Relaxed surfaces of YCu3V4O12 (Im-3)

Miller indices refer to the conventional cell with roughly a = 7.2 Å. A slab's termination, or an adsorbate's site, needn't be the most stable one. Unless it was free, the lattice is the bulk crystal's, which may come from another functional.

A (211) slab with N added as an adsorbate (9 Cu, 1 N, 36 O, 12 V and 3 Y atoms, net moment 3 μB), relaxed in RPBE with the first 38 atoms held:
61
Lattice="6.4171 0 0 0 10.4791 0 0 0 25.2805" pbc="T T F"
O 5.99 9.621 5.882
Cu 4.164 9.42 6.391
O 0.87 1.309 7.008
V 0.763 10.108 6.99
O 2.373 9.185 7.204
O 4.69 7.751 7.551
O 2.48 3.31 7.827
Cu 6.388 2.64 8.004
Cu 0.053 7.702 8.553
V 3.426 7.808 8.676
O 0.11 9.809 8.658
O 3.87 0.859 8.781
O 6.342 5.814 8.824
V 3.524 2.629 8.872
O 5.006 3.585 8.964
O 3.799 6.195 9.425
O 1.66 7.982 9.779
O 4.178 8.937 9.905
Y 2.139 0 10.118
V 5.348 0 10.118
Cu 2.139 5.24 10.118
V 5.348 5.24 10.118
O 0.1 1.542 10.33
O 2.618 2.498 10.457
O 0.479 4.284 10.81
O 5.938 6.782 11.149
O 0.1 9.524 11.347
O 4.178 0.587 11.56
V 1.07 2.62 11.63
Cu 4.278 2.62 11.63
V 1.07 7.859 11.63
Cu 4.278 7.859 11.63
O 4.378 4.653 11.701
O 2.039 6.195 11.914
O 2.618 8.937 12.111
O 1.66 0.955 12.45
O 5.938 2.742 12.804
O 2.039 3.697 12.93
Y 0.01 5.223 12.965
Cu 6.287 0.082 13.106
V 3.108 5.206 13.29
V 2.943 0.129 13.429
O 4.446 6.752 13.44
O 0.51 7.632 13.515
O 3.543 1.589 14.127
O 4.809 9.683 14.133
V 5.401 7.991 14.282
O 4.415 4.21 14.447
O 2.258 5.829 14.629
V 5.54 2.839 14.654
Cu 2.142 2.731 14.778
O 2.012 10.031 14.792
O 0.523 3.723 15.088
O 5.603 1.51 15.709
O 5.613 7.779 15.901
Cu 2.472 7.06 15.985
V 2.012 9.933 16.735
Y 4.955 10.015 16.677
N 3.011 8.55 16.896
O 3.101 0.696 17.182
O 0.468 9.89 17.554

A (211) slab with N added as an adsorbate (9 Cu, 1 N, 36 O, 12 V and 3 Y atoms, net moment 3 μB), relaxed in RPBE with the first 38 atoms held:
61
Lattice="6.4171 0 0 0 10.4791 0 0 0 25.2805" pbc="T T F"
O 5.99 9.621 5.882
Cu 4.164 9.42 6.391
O 0.87 1.309 7.008
V 0.763 10.108 6.99
O 2.373 9.185 7.204
O 4.69 7.751 7.551
O 2.48 3.31 7.827
Cu 6.388 2.64 8.004
Cu 0.053 7.702 8.553
V 3.426 7.808 8.676
O 0.11 9.809 8.658
O 3.87 0.859 8.781
O 6.342 5.814 8.824
V 3.524 2.629 8.872
O 5.006 3.585 8.964
O 3.799 6.195 9.425
O 1.66 7.982 9.779
O 4.178 8.937 9.905
Y 2.139 0 10.118
V 5.348 0 10.118
Cu 2.139 5.24 10.118
V 5.348 5.24 10.118
O 0.1 1.542 10.33
O 2.618 2.498 10.457
O 0.479 4.284 10.81
O 5.938 6.782 11.149
O 0.1 9.524 11.347
O 4.178 0.587 11.56
V 1.07 2.62 11.63
Cu 4.278 2.62 11.63
V 1.07 7.859 11.63
Cu 4.278 7.859 11.63
O 4.378 4.653 11.701
O 2.039 6.195 11.914
O 2.618 8.937 12.111
O 1.66 0.955 12.45
O 5.938 2.742 12.804
O 2.039 3.697 12.93
V 3.039 5.237 13.027
V 3.172 0.016 13.089
O 4.275 6.802 13.308
Cu 0.35 10.001 13.343
O 0.613 7.927 13.357
Y 6.253 6.022 14.004
O 4.473 4.3 14.432
O 3.725 9.231 14.427
O 3.087 1.164 14.567
V 5.624 3.068 14.568
O 2.381 5.935 14.559
Cu 2.041 2.731 14.75
V 3.625 7.452 15.046
O 0.576 3.959 15.066
O 0.408 10.214 15.264
N 5.125 7.14 15.791
O 5.382 2.037 16.007
Cu 0.452 7.61 16.313
O 2.335 7.991 16.329
Y 2.72 10.183 16.331
V 6.096 0.505 16.632
O 4.74 10.178 17.292
O 1.055 0.628 17.629

A (211) slab (9 Cu, 36 O, 12 V and 3 Y atoms, net moment 4 μB), relaxed in RPBE with the first 38 atoms held:
60
Lattice="6.4171 0 0 0 10.4791 0 0 0 25.2805" pbc="T T F"
O 5.99 9.621 5.882
Cu 4.164 9.42 6.391
O 0.87 1.309 7.008
V 0.763 10.108 6.99
O 2.373 9.185 7.204
O 4.69 7.751 7.551
O 2.48 3.31 7.827
Cu 6.388 2.64 8.004
Cu 0.053 7.702 8.553
V 3.426 7.808 8.676
O 0.11 9.809 8.658
O 3.87 0.859 8.781
O 6.342 5.814 8.824
V 3.524 2.629 8.872
O 5.006 3.585 8.964
O 3.799 6.195 9.425
O 1.66 7.982 9.779
O 4.178 8.937 9.905
Y 2.139 0 10.118
V 5.348 0 10.118
Cu 2.139 5.24 10.118
V 5.348 5.24 10.118
O 0.1 1.542 10.33
O 2.618 2.498 10.457
O 0.479 4.284 10.81
O 5.938 6.782 11.149
O 0.1 9.524 11.347
O 4.178 0.587 11.56
V 1.07 2.62 11.63
Cu 4.278 2.62 11.63
V 1.07 7.859 11.63
Cu 4.278 7.859 11.63
O 4.378 4.653 11.701
O 2.039 6.195 11.914
O 2.618 8.937 12.111
O 1.66 0.955 12.45
O 5.938 2.742 12.804
O 2.039 3.697 12.93
Y 6.359 5.137 12.979
V 3.213 0.131 13.148
Cu 0.102 0.141 13.166
V 3.037 5.258 13.277
O 4.283 6.842 13.393
O 0.436 7.568 13.593
O 3.715 1.661 14.031
O 5.025 9.799 14.028
V 5.304 8.01 14.247
O 4.556 4.406 14.439
O 2.098 5.694 14.626
Cu 2.135 2.515 14.698
V 5.292 2.838 14.789
O 2.57 9.891 15.053
O 0.487 3.253 15.161
O 5.221 7.846 15.882
Cu 1.911 6.993 16.016
O 4.862 2.02 16.247
Y 4.763 10.305 16.377
V 1.894 9.381 16.575
O 0.37 10 17.035
O 3.149 9.643 17.689

A (211) slab with O added as an adsorbate (9 Cu, 37 O, 12 V and 3 Y atoms, net moment 4 μB), relaxed in RPBE with the first 38 atoms held:
61
Lattice="6.4171 0 0 0 10.4791 0 0 0 25.2805" pbc="T T F"
O 5.99 9.621 5.882
Cu 4.164 9.42 6.391
O 0.87 1.309 7.008
V 0.763 10.108 6.99
O 2.373 9.185 7.204
O 4.69 7.751 7.551
O 2.48 3.31 7.827
Cu 6.388 2.64 8.004
Cu 0.053 7.702 8.553
V 3.426 7.808 8.676
O 0.11 9.809 8.658
O 3.87 0.859 8.781
O 6.342 5.814 8.824
V 3.524 2.629 8.872
O 5.006 3.585 8.964
O 3.799 6.195 9.425
O 1.66 7.982 9.779
O 4.178 8.937 9.905
Y 2.139 0 10.118
V 5.348 0 10.118
Cu 2.139 5.24 10.118
V 5.348 5.24 10.118
O 0.1 1.542 10.33
O 2.618 2.498 10.457
O 0.479 4.284 10.81
O 5.938 6.782 11.149
O 0.1 9.524 11.347
O 4.178 0.587 11.56
V 1.07 2.62 11.63
Cu 4.278 2.62 11.63
V 1.07 7.859 11.63
Cu 4.278 7.859 11.63
O 4.378 4.653 11.701
O 2.039 6.195 11.914
O 2.618 8.937 12.111
O 1.66 0.955 12.45
O 5.938 2.742 12.804
O 2.039 3.697 12.93
V 3.21 0.08 13.011
Y 6.304 5.052 13.028
Cu 0.096 10.386 13.192
V 3.039 5.219 13.282
O 4.404 6.706 13.365
O 0.373 7.896 13.583
O 3.493 1.394 14.338
O 4.208 9.43 14.343
O 4.404 4.244 14.35
V 5.199 7.918 14.386
O 2.12 5.884 14.562
Cu 2.045 2.637 14.816
V 5.34 2.827 14.91
O 6.318 0.724 14.967
O 0.421 3.609 15.156
Cu 1.867 7.518 15.408
O 5.357 7.396 15.909
O 1.893 9.264 16.117
Y 3.918 0.287 16.306
V 0.745 0.097 16.438
O 4.751 2.399 16.43
O 1.9 1.249 16.965
O 5.818 10.235 17.438

A (211) slab with O added as an adsorbate (9 Cu, 37 O, 12 V and 3 Y atoms, net moment 4 μB), relaxed in RPBE with the first 38 atoms held:
61
Lattice="6.4171 0 0 0 10.4791 0 0 0 25.2805" pbc="T T F"
O 5.99 9.621 5.882
Cu 4.164 9.42 6.391
O 0.87 1.309 7.008
V 0.763 10.108 6.99
O 2.373 9.185 7.204
O 4.69 7.751 7.551
O 2.48 3.31 7.827
Cu 6.388 2.64 8.004
Cu 0.053 7.702 8.553
V 3.426 7.808 8.676
O 0.11 9.809 8.658
O 3.87 0.859 8.781
O 6.342 5.814 8.824
V 3.524 2.629 8.872
O 5.006 3.585 8.964
O 3.799 6.195 9.425
O 1.66 7.982 9.779
O 4.178 8.937 9.905
Y 2.139 0 10.118
V 5.348 0 10.118
Cu 2.139 5.24 10.118
V 5.348 5.24 10.118
O 0.1 1.542 10.33
O 2.618 2.498 10.457
O 0.479 4.284 10.81
O 5.938 6.782 11.149
O 0.1 9.524 11.347
O 4.178 0.587 11.56
V 1.07 2.62 11.63
Cu 4.278 2.62 11.63
V 1.07 7.859 11.63
Cu 4.278 7.859 11.63
O 4.378 4.653 11.701
O 2.039 6.195 11.914
O 2.618 8.937 12.111
O 1.66 0.955 12.45
O 5.938 2.742 12.804
O 2.039 3.697 12.93
V 3.23 0.09 13.022
Y 6.328 5.181 13.009
Cu 0.193 10.224 13.204
V 3.022 5.227 13.256
O 4.338 6.788 13.366
O 0.354 7.695 13.534
O 3.739 1.46 14.219
O 4.484 4.387 14.396
V 5.185 8.02 14.356
O 3.896 9.368 14.383
O 2.098 5.785 14.583
V 5.304 2.893 14.803
Cu 2.097 2.4 14.908
O 0.479 3.409 15.099
O 6.327 10.208 15.092
Cu 1.922 7.156 15.775
O 5.272 7.463 15.872
Y 4.208 0.195 16.295
O 4.864 2.287 16.336
O 2.059 0.927 16.583
V 0.875 10.112 16.608
O 1.867 8.706 16.767
O 5.967 10.253 17.678

A (211) slab with Cl added as an adsorbate (1 Cl, 9 Cu, 36 O, 12 V and 3 Y atoms, net moment 5 μB), relaxed in RPBE with the first 38 atoms held:
61
Lattice="6.4171 0 0 0 10.4791 0 0 0 25.2805" pbc="T T F"
O 5.99 9.621 5.882
Cu 4.164 9.42 6.391
O 0.87 1.309 7.008
V 0.763 10.108 6.99
O 2.373 9.185 7.204
O 4.69 7.751 7.551
O 2.48 3.31 7.827
Cu 6.388 2.64 8.004
Cu 0.053 7.702 8.553
V 3.426 7.808 8.676
O 0.11 9.809 8.658
O 3.87 0.859 8.781
O 6.342 5.814 8.824
V 3.524 2.629 8.872
O 5.006 3.585 8.964
O 3.799 6.195 9.425
O 1.66 7.982 9.779
O 4.178 8.937 9.905
Y 2.139 0 10.118
V 5.348 0 10.118
Cu 2.139 5.24 10.118
V 5.348 5.24 10.118
O 0.1 1.542 10.33
O 2.618 2.498 10.457
O 0.479 4.284 10.81
O 5.938 6.782 11.149
O 0.1 9.524 11.347
O 4.178 0.587 11.56
V 1.07 2.62 11.63
Cu 4.278 2.62 11.63
V 1.07 7.859 11.63
Cu 4.278 7.859 11.63
O 4.378 4.653 11.701
O 2.039 6.195 11.914
O 2.618 8.937 12.111
O 1.66 0.955 12.45
O 5.938 2.742 12.804
O 2.039 3.697 12.93
Y 0.041 5.313 12.943
V 3.213 0.042 13.042
V 3.095 5.222 13.23
Cu 0.321 10.125 13.253
O 4.435 6.712 13.389
O 0.425 7.647 13.518
O 4.348 4.138 14.448
V 5.293 7.917 14.418
O 4.146 9.353 14.443
O 3.205 1.217 14.485
V 5.515 2.906 14.606
O 2.207 5.812 14.57
Cu 1.967 2.633 14.761
O 0.47 3.765 15.102
O 0.554 10.01 15.156
O 5.449 7.261 15.877
O 5.365 1.686 15.978
Cu 2.223 6.883 16.039
Y 3.56 0.004 16.392
V 0.205 0.447 16.562
O 1.708 0.947 17.241
O 5.495 10.106 17.524
Cl 2.502 8.245 17.652

A (211) slab (9 Cu, 36 O, 12 V and 3 Y atoms, net moment 6 μB), relaxed in RPBE with the first 38 atoms held:
60
Lattice="6.4171 0 0 0 10.4791 0 0 0 25.2805" pbc="T T F"
O 5.99 9.621 5.882
Cu 4.164 9.42 6.391
O 0.87 1.309 7.008
V 0.763 10.108 6.99
O 2.373 9.185 7.204
O 4.69 7.751 7.551
O 2.48 3.31 7.827
Cu 6.388 2.64 8.004
Cu 0.053 7.702 8.553
V 3.426 7.808 8.676
O 0.11 9.809 8.658
O 3.87 0.859 8.781
O 6.342 5.814 8.824
V 3.524 2.629 8.872
O 5.006 3.585 8.964
O 3.799 6.195 9.425
O 1.66 7.982 9.779
O 4.178 8.937 9.905
Y 2.139 0 10.118
V 5.348 0 10.118
Cu 2.139 5.24 10.118
V 5.348 5.24 10.118
O 0.1 1.542 10.33
O 2.618 2.498 10.457
O 0.479 4.284 10.81
O 5.938 6.782 11.149
O 0.1 9.524 11.347
O 4.178 0.587 11.56
V 1.07 2.62 11.63
Cu 4.278 2.62 11.63
V 1.07 7.859 11.63
Cu 4.278 7.859 11.63
O 4.378 4.653 11.701
O 2.039 6.195 11.914
O 2.618 8.937 12.111
O 1.66 0.955 12.45
O 5.938 2.742 12.804
O 2.039 3.697 12.93
Y 6.378 5.159 12.902
V 3.238 0.048 13.036
V 3.048 5.25 13.259
Cu 0.416 10.102 13.291
O 4.37 6.754 13.427
O 0.246 7.989 13.55
O 3.647 1.501 14.428
O 4.489 4.266 14.447
V 5.181 7.895 14.494
V 5.41 2.825 14.614
O 2.099 5.759 14.618
O 4.102 9.375 14.566
Cu 2.101 2.615 14.732
O 0.496 3.493 15.123
O 0.924 10.317 15.185
Cu 0.714 6.347 15.66
O 5.505 7.178 16.007
Y 3.717 0.318 16.346
O 5.472 1.746 16.259
V 0.356 0.471 16.668
O 5.588 9.919 17.342
O 1.84 0.717 17.537

A (211) slab with CO added as an adsorbate (1 C, 9 Cu, 37 O, 12 V and 3 Y atoms, net moment 6 μB), relaxed in RPBE with the first 38 atoms held:
62
Lattice="6.4171 0 0 0 10.4791 0 0 0 25.2805" pbc="T T F"
O 5.99 9.621 5.882
Cu 4.164 9.42 6.391
O 0.87 1.309 7.008
V 0.763 10.108 6.99
O 2.373 9.185 7.204
O 4.69 7.751 7.551
O 2.48 3.31 7.827
Cu 6.388 2.64 8.004
Cu 0.053 7.702 8.553
V 3.426 7.808 8.676
O 0.11 9.809 8.658
O 3.87 0.859 8.781
O 6.342 5.814 8.824
V 3.524 2.629 8.872
O 5.006 3.585 8.964
O 3.799 6.195 9.425
O 1.66 7.982 9.779
O 4.178 8.937 9.905
Y 2.139 0 10.118
V 5.348 0 10.118
Cu 2.139 5.24 10.118
V 5.348 5.24 10.118
O 0.1 1.542 10.33
O 2.618 2.498 10.457
O 0.479 4.284 10.81
O 5.938 6.782 11.149
O 0.1 9.524 11.347
O 4.178 0.587 11.56
V 1.07 2.62 11.63
Cu 4.278 2.62 11.63
V 1.07 7.859 11.63
Cu 4.278 7.859 11.63
O 4.378 4.653 11.701
O 2.039 6.195 11.914
O 2.618 8.937 12.111
O 1.66 0.955 12.45
O 5.938 2.742 12.804
O 2.039 3.697 12.93
Y 0.014 5.22 12.988
Cu 0.061 0.031 13.131
V 3.124 10.443 13.076
V 3.095 5.2 13.2
O 4.232 6.903 13.363
O 4.905 9.715 14.002
O 4.636 4.449 14.331
O 0.244 7.265 14.332
V 5.047 7.941 14.493
V 5.483 2.907 14.593
O 2.263 5.664 14.609
O 2.297 10.058 14.881
O 3.956 1.909 15.031
Cu 2.249 2.829 15.064
O 0.51 3.613 15.205
O 6.35 1.201 15.777
Cu 1.353 6.581 15.985
O 4.336 8.037 16.004
Y 4.41 10.454 16.199
V 1.238 0.076 16.252
O 0.198 9.382 16.865
O 2.507 0.467 17.355
C 1.128 6.692 17.757
O 0.984 6.716 18.896

A (211) slab with O added as an adsorbate (9 Cu, 37 O, 12 V and 3 Y atoms, net moment 4 μB), relaxed in RPBE with the first 38 atoms held:
61
Lattice="6.4171 0 0 0 10.4791 0 0 0 25.2805" pbc="T T F"
O 5.99 9.621 5.882
Cu 4.164 9.42 6.391
O 0.87 1.309 7.008
V 0.763 10.108 6.99
O 2.373 9.185 7.204
O 4.69 7.751 7.551
O 2.48 3.31 7.827
Cu 6.388 2.64 8.004
Cu 0.053 7.702 8.553
V 3.426 7.808 8.676
O 0.11 9.809 8.658
O 3.87 0.859 8.781
O 6.342 5.814 8.824
V 3.524 2.629 8.872
O 5.006 3.585 8.964
O 3.799 6.195 9.425
O 1.66 7.982 9.779
O 4.178 8.937 9.905
Y 2.139 0 10.118
V 5.348 0 10.118
Cu 2.139 5.24 10.118
V 5.348 5.24 10.118
O 0.1 1.542 10.33
O 2.618 2.498 10.457
O 0.479 4.284 10.81
O 5.938 6.782 11.149
O 0.1 9.524 11.347
O 4.178 0.587 11.56
V 1.07 2.62 11.63
Cu 4.278 2.62 11.63
V 1.07 7.859 11.63
Cu 4.278 7.859 11.63
O 4.378 4.653 11.701
O 2.039 6.195 11.914
O 2.618 8.937 12.111
O 1.66 0.955 12.45
O 5.938 2.742 12.804
O 2.039 3.697 12.93
Y 6.388 5.139 12.988
Cu 0.066 0.137 13.128
V 3.18 0.048 13.159
V 3.053 5.249 13.229
O 4.239 6.89 13.367
O 0.417 7.556 13.601
O 4.962 9.78 13.97
O 3.816 1.623 14.267
V 5.272 8.009 14.278
O 4.604 4.534 14.398
O 2.123 5.64 14.603
Cu 2.154 2.504 14.756
V 5.23 2.964 14.891
O 2.5 9.848 15
O 0.479 3.228 15.151
O 5.117 7.764 15.874
Cu 1.826 6.691 16.022
Y 4.424 0.282 16.193
O 4.73 2.493 16.44
V 1.653 9.644 16.594
O 0.126 10.43 16.569
O 1.529 8.041 17.172
O 2.802 10.446 17.585

A (211) slab with O added as an adsorbate (9 Cu, 37 O, 12 V and 3 Y atoms, net moment 4 μB), relaxed in RPBE with the first 38 atoms held:
61
Lattice="6.4171 0 0 0 10.4791 0 0 0 25.2805" pbc="T T F"
O 5.99 9.621 5.882
Cu 4.164 9.42 6.391
O 0.87 1.309 7.008
V 0.763 10.108 6.99
O 2.373 9.185 7.204
O 4.69 7.751 7.551
O 2.48 3.31 7.827
Cu 6.388 2.64 8.004
Cu 0.053 7.702 8.553
V 3.426 7.808 8.676
O 0.11 9.809 8.658
O 3.87 0.859 8.781
O 6.342 5.814 8.824
V 3.524 2.629 8.872
O 5.006 3.585 8.964
O 3.799 6.195 9.425
O 1.66 7.982 9.779
O 4.178 8.937 9.905
Y 2.139 0 10.118
V 5.348 0 10.118
Cu 2.139 5.24 10.118
V 5.348 5.24 10.118
O 0.1 1.542 10.33
O 2.618 2.498 10.457
O 0.479 4.284 10.81
O 5.938 6.782 11.149
O 0.1 9.524 11.347
O 4.178 0.587 11.56
V 1.07 2.62 11.63
Cu 4.278 2.62 11.63
V 1.07 7.859 11.63
Cu 4.278 7.859 11.63
O 4.378 4.653 11.701
O 2.039 6.195 11.914
O 2.618 8.937 12.111
O 1.66 0.955 12.45
O 5.938 2.742 12.804
O 2.039 3.697 12.93
Y 6.33 5.256 12.97
V 3.272 10.419 13.133
V 3.024 5.189 13.219
Cu 0.112 10.45 13.159
O 4.372 6.779 13.406
O 0.411 7.796 13.468
O 4.824 9.896 13.859
O 3.665 1.616 14.448
V 5.015 2.669 14.359
O 4.477 4.294 14.381
O 2.225 5.687 14.611
V 5.497 7.462 14.661
Cu 1.116 1.086 15.246
O 2.275 9.99 15.181
O 6.116 6.048 15.287
O 6.048 2.194 15.66
O 4.947 8.363 15.999
Cu 1.859 6.673 16.09
Y 4.744 0.034 16.237
V 1.826 9.64 16.937
O 1.798 7.99 17.338
O 0.298 10.376 17.278
O 3.149 10.429 17.713

A (211) slab with O added as an adsorbate (9 Cu, 37 O, 12 V and 3 Y atoms, net moment 4 μB), relaxed in RPBE with the first 38 atoms held:
61
Lattice="6.4171 0 0 0 10.4791 0 0 0 25.2805" pbc="T T F"
O 5.99 9.621 5.882
Cu 4.164 9.42 6.391
O 0.87 1.309 7.008
V 0.763 10.108 6.99
O 2.373 9.185 7.204
O 4.69 7.751 7.551
O 2.48 3.31 7.827
Cu 6.388 2.64 8.004
Cu 0.053 7.702 8.553
V 3.426 7.808 8.676
O 0.11 9.809 8.658
O 3.87 0.859 8.781
O 6.342 5.814 8.824
V 3.524 2.629 8.872
O 5.006 3.585 8.964
O 3.799 6.195 9.425
O 1.66 7.982 9.779
O 4.178 8.937 9.905
Y 2.139 0 10.118
V 5.348 0 10.118
Cu 2.139 5.24 10.118
V 5.348 5.24 10.118
O 0.1 1.542 10.33
O 2.618 2.498 10.457
O 0.479 4.284 10.81
O 5.938 6.782 11.149
O 0.1 9.524 11.347
O 4.178 0.587 11.56
V 1.07 2.62 11.63
Cu 4.278 2.62 11.63
V 1.07 7.859 11.63
Cu 4.278 7.859 11.63
O 4.378 4.653 11.701
O 2.039 6.195 11.914
O 2.618 8.937 12.111
O 1.66 0.955 12.45
O 5.938 2.742 12.804
O 2.039 3.697 12.93
V 3.275 0.05 13.041
Y 6.339 5.209 12.987
V 3.05 5.26 13.239
O 4.331 6.804 13.331
O 0.364 7.633 13.517
Cu 0.693 0.173 13.843
O 3.732 1.466 14.251
O 4.535 4.402 14.406
V 5.237 7.985 14.395
O 3.988 9.374 14.378
O 2.146 5.743 14.6
Cu 2.121 2.445 14.73
V 5.339 2.905 14.799
O 0.529 3.378 15.114
O 6.393 9.772 15.307
O 5.197 7.257 15.83
Cu 1.766 6.768 16.039
O 4.917 2.281 16.341
Y 4.33 0.196 16.358
V 0.835 9.598 16.947
O 2.236 0.132 17.003
O 1.309 8.002 17.294
O 5.907 10.106 17.866

A (111) slab (15 Cu, 60 O, 20 V and 5 Y atoms, net moment 10 μB), relaxed in r2SCAN with the first 50 atoms held:
100
Lattice="10.3087 0 0 5.1543 8.9276 0 0 0 26.0153" pbc="T T F"
O 5.152 1.882 6.243
O 7.5 7.161 6.342
Cu 5.633 0.049 6.414
O 10.953 2.876 6.447
O 11.55 7.142 6.626
O 7.696 0.412 7.053
V 5.128 2.86 7.605
V 12.847 7.75 7.628
V 10.178 2.974 7.832
V 7.775 7.708 7.805
O 9.021 4.305 7.935
O 9.496 8.21 8.001
O 12.669 5.561 8.204
O 14.544 7.512 8.294
O 1.513 0.044 8.362
O 6.141 4.218 8.45
Cu 5.161 5.876 8.426
O 9.593 1.457 8.524
Cu 2.52 1.617 8.55
Cu 7.68 1.559 8.613
O 3.618 3.164 8.597
Y 10.468 6.049 8.615
O 5.76 1.61 8.786
O 7.788 6.401 9.019
O 11.284 3.558 9.097
O 11.878 7.963 9.127
V 7.763 4.485 9.601
V 2.643 4.572 9.59
V 15.425 8.891 9.597
V 5.097 0.035 9.723
O 3.625 1.02 10.215
O 7.613 2.629 10.215
O 4.225 5.278 10.215
O 9.38 4.722 10.609
O 11.838 5.762 10.609
O 9.708 7.371 10.609
Y 5.154 2.976 10.706
Cu 10.309 2.976 10.706
Cu 7.732 7.44 10.706
Cu 12.886 7.44 10.706
O 8.779 0.19 10.803
O 0.929 1.23 10.803
O 5.755 7.508 10.803
O 6.083 0.674 11.196
O 2.696 3.323 11.196
O 6.684 4.932 11.196
V 2.577 1.488 11.758
V 7.732 1.488 11.758
V 5.154 5.952 11.758
V 10.309 5.952 11.758
O 13.925 6.953 12.334
O 7.662 8.563 12.267
O 9.388 2.317 12.398
Y 0.02 0.033 12.726
O 4.244 1.717 12.67
O 6.677 2.793 12.696
O 4.558 4.354 12.717
Cu 7.76 4.433 12.759
Cu 10.353 8.918 12.809
Cu 2.582 4.44 12.856
O 10.936 4.536 13.036
O 8.784 6.131 12.971
O 11.252 7.158 12.968
O 6.107 6.657 13.234
O 7.91 0.325 13.275
O 1.524 1.916 13.267
V 5.052 2.894 13.817
V 7.659 7.513 13.799
V 10.387 2.968 13.941
V 12.909 7.5 13.851
O 9.4 8.33 14.405
O 8.738 4 14.629
O 12.95 5.557 14.571
O 6.739 8.722 14.7
Cu 7.801 1.517 14.935
Cu 4.972 6.016 14.888
Y 10.253 6.14 14.886
O 14.565 7.739 14.91
Cu 2.608 1.365 14.979
O 5.85 4.377 15.027
O 9.708 1.465 15.113
O 5.944 1.741 15.056
O 3.677 2.891 15.107
O 11.769 7.991 15.424
O 11.334 3.601 15.528
O 7.869 6.342 15.512
V 7.477 4.663 15.644
V 10.326 8.895 16.045
V 12.633 4.592 16.1
V 9.946 0.009 16.194
O 9.592 7.554 16.822
Y 5.192 3.037 16.863
O 11.688 5.799 16.862
Cu 7.846 8.156 16.952
O 7.271 4.032 17.172
Cu 12.679 7.354 17.161
O 6.138 8.746 17.201
O 13.809 8.811 17.249
O 3.464 4.236 17.335
O 5.234 0.989 17.422

A (111) slab with H added as an adsorbate (15 Cu, 1 H, 60 O, 20 V and 5 Y atoms, net moment 11 μB), relaxed in r2SCAN with the first 54 atoms held:
101
Lattice="10.3087 0 0 5.1543 8.9276 0 0 0 26.0153" pbc="T T F"
O 5.2 0.985 6.089
O 3.429 4.234 6.179
O 7.283 3.987 6.35
O 6.106 8.731 6.302
O 13.776 8.85 6.282
Cu 12.67 7.374 6.371
Y 5.163 3.037 6.642
Cu 7.82 8.152 6.553
O 11.699 5.817 6.675
O 9.566 7.546 6.69
V 9.928 0.022 7.322
V 12.628 4.599 7.442
V 10.29 8.89 7.466
V 7.479 4.628 7.875
O 11.281 3.675 8.035
O 7.885 6.306 8.015
O 11.733 7.992 8.103
O 9.703 1.457 8.434
O 5.917 1.752 8.443
O 3.65 2.932 8.404
Cu 2.623 1.372 8.518
O 5.833 4.391 8.461
Cu 7.777 1.534 8.567
Cu 4.923 6.013 8.606
Y 10.258 6.129 8.641
O 14.546 7.755 8.615
O 6.744 8.721 8.785
O 8.724 3.981 8.939
O 12.915 5.579 8.987
O 9.379 8.308 9.113
V 10.396 2.952 9.617
V 5.059 2.916 9.69
V 7.647 7.496 9.696
V 12.876 7.514 9.674
O 7.85 0.347 10.215
O 1.529 1.956 10.215
O 6.083 6.625 10.215
O 10.909 4.532 10.609
O 8.779 6.141 10.609
O 11.238 7.181 10.609
Y 0 0 10.706
Cu 5.154 0 10.706
Cu 2.577 4.464 10.706
Cu 7.732 4.464 10.706
O 4.225 1.746 10.803
O 6.684 2.786 10.803
O 4.554 4.395 10.803
O 9.38 2.302 11.196
O 13.934 6.972 11.196
O 7.613 8.581 11.196
V 2.577 1.488 11.758
V 7.732 1.488 11.758
V 5.154 5.952 11.758
V 10.309 5.952 11.758
O 6.085 0.666 12.279
O 2.729 3.311 12.373
O 6.676 4.93 12.377
O 0.908 1.217 12.701
Y 5.178 3.005 12.687
O 5.731 7.519 12.733
O 8.761 0.176 12.759
Cu 10.32 2.967 12.76
Cu 7.682 7.42 12.782
Cu 12.889 7.433 12.759
O 11.851 5.756 12.908
O 9.661 7.346 12.927
O 9.387 4.733 12.97
O 3.646 1.026 13.27
O 4.29 5.147 13.344
O 7.585 2.679 13.373
V 5.094 0.019 13.762
V 2.632 4.55 13.925
V 7.767 4.452 13.938
V 15.417 8.917 13.915
O 11.281 3.53 14.419
O 11.831 7.924 14.356
O 7.742 6.38 14.519
O 5.734 1.621 14.719
Y 10.395 6.032 14.846
Cu 7.656 1.475 14.975
Cu 2.515 1.61 15.018
O 1.502 0.046 15.137
O 9.566 1.426 15.063
O 3.581 3.151 15.118
Cu 5.217 5.866 15.056
O 14.593 7.509 15.106
O 6.158 4.199 15.25
O 12.638 5.618 15.367
O 9.459 8.242 15.483
O 9.01 4.276 15.596
V 10.18 2.962 15.695
V 7.769 7.722 15.707
V 12.924 7.563 15.771
V 5.155 2.836 15.859
O 7.591 0.166 16.494
O 11.225 7.05 16.938
Cu 5.594 0.109 17.138
O 10.942 2.915 17.094
O 7.519 7.219 17.193
O 5.243 1.983 17.296
H 11.405 6.451 17.671
